Relaxed point defects in IrRu3Te8 (P2/m)

Each is one defect in a periodic cell, named by the atoms that it adds and removes. Nearby atoms may have rearranged, and its site needn't be the most stable one. Unless it was free, the lattice is the bulk crystal's, which may come from another functional.

One interstitial H atom (HIr3Ru9Te24), relaxed in r2SCAN with the lattice free:
37
Lattice="0 8.1557 0 5.3757 0 6.4685 5.4035 0 -12.9037" pbc="T T T"
Te 6.602 0.002 -10.511
Te 6.594 4.08 -10.447
Ru 8.096 2.039 -9.659
Ru 8.096 6.121 -9.659
Te 4.184 0.002 -8.835
Te 4.168 4.08 -8.798
Te 6.884 2.062 -7.3
Te 6.884 6.098 -7.3
Ir 5.367 0.002 -6.458
Ir 10.756 0.002 -6.441
Ru 5.369 4.08 -6.45
Te 3.883 2.06 -5.595
Te 9.293 2.07 -5.563
Te 3.883 6.1 -5.595
Te 9.293 6.09 -5.563
Te 6.603 0.002 -4.08
Te 6.58 4.08 -4.085
Ru 2.694 2.034 -3.237
Ru 8.078 2.041 -3.211
Ru 2.694 6.126 -3.237
Ru 8.078 6.119 -3.211
Te 4.198 0.002 -2.39
Te 4.183 4.08 -2.367
Te 1.511 1.969 -0.9
Te 6.874 2.062 -0.857
Te 6.874 6.098 -0.857
Te 1.511 6.191 -0.9
Ir 5.387 0.002 0.009
Ru 0.191 4.08 0.019
Ru 5.371 4.08 0.01
H 1.771 4.08 0.08
Te 3.889 2.053 0.881
Te 3.889 6.107 0.881
Te 6.586 0.002 2.384
Te 6.583 4.08 2.367
Te 4.166 0.002 4.079
Te 4.209 4.08 4.109
